Relaxed surfaces of SiGe (F-43m)

Miller indices refer to the conventional cell with roughly a = 5.5 Å. A slab's termination, or an adsorbate's site, needn't be the most stable one. Unless it was free, the lattice is the bulk crystal's, which may come from another functional.

A (110) slab (4 Ge and 4 Si atoms), relaxed in RPBE:
8
Lattice="3.9892 0 0 0 5.6416 0 0 0 19.8839" pbc="T T F"
Ge 1.995 1.469 6.634
Si 0 0.298 7.456
Si 1.995 2.629 8.853
Ge 0 4.07 8.972
Ge 1.995 1.25 10.912
Si 0 5.45 11.031
Si 1.995 3.118 12.428
Ge 0 4.29 13.25

A (110) slab with CO added as an adsorbate (1 C, 8 Ge, 1 O and 8 Si atoms), relaxed in RPBE with the first 8 atoms held:
18
Lattice="3.9892 5.6416 0 -3.9892 5.6416 0 0 0 19.8839" pbc="T T F"
Ge -1.995 7.111 5.384
Ge 1.995 7.111 5.384
Si 0 0.298 6.206
Si 0 5.939 6.206
Si -1.995 8.27 7.603
Si 1.995 8.27 7.603
Ge 0 4.07 7.722
Ge 0 9.712 7.722
Ge -1.996 6.885 9.608
Ge 1.994 6.892 9.675
Si -0.02 5.464 9.772
Si 0.019 11.104 9.774
Si -1.998 3.119 11.21
Si 1.992 2.969 11.357
Ge -0.039 4.344 12.008
Ge 0.033 9.984 12.012
C -2.007 7.643 12.94
O -2.015 7.171 13.997
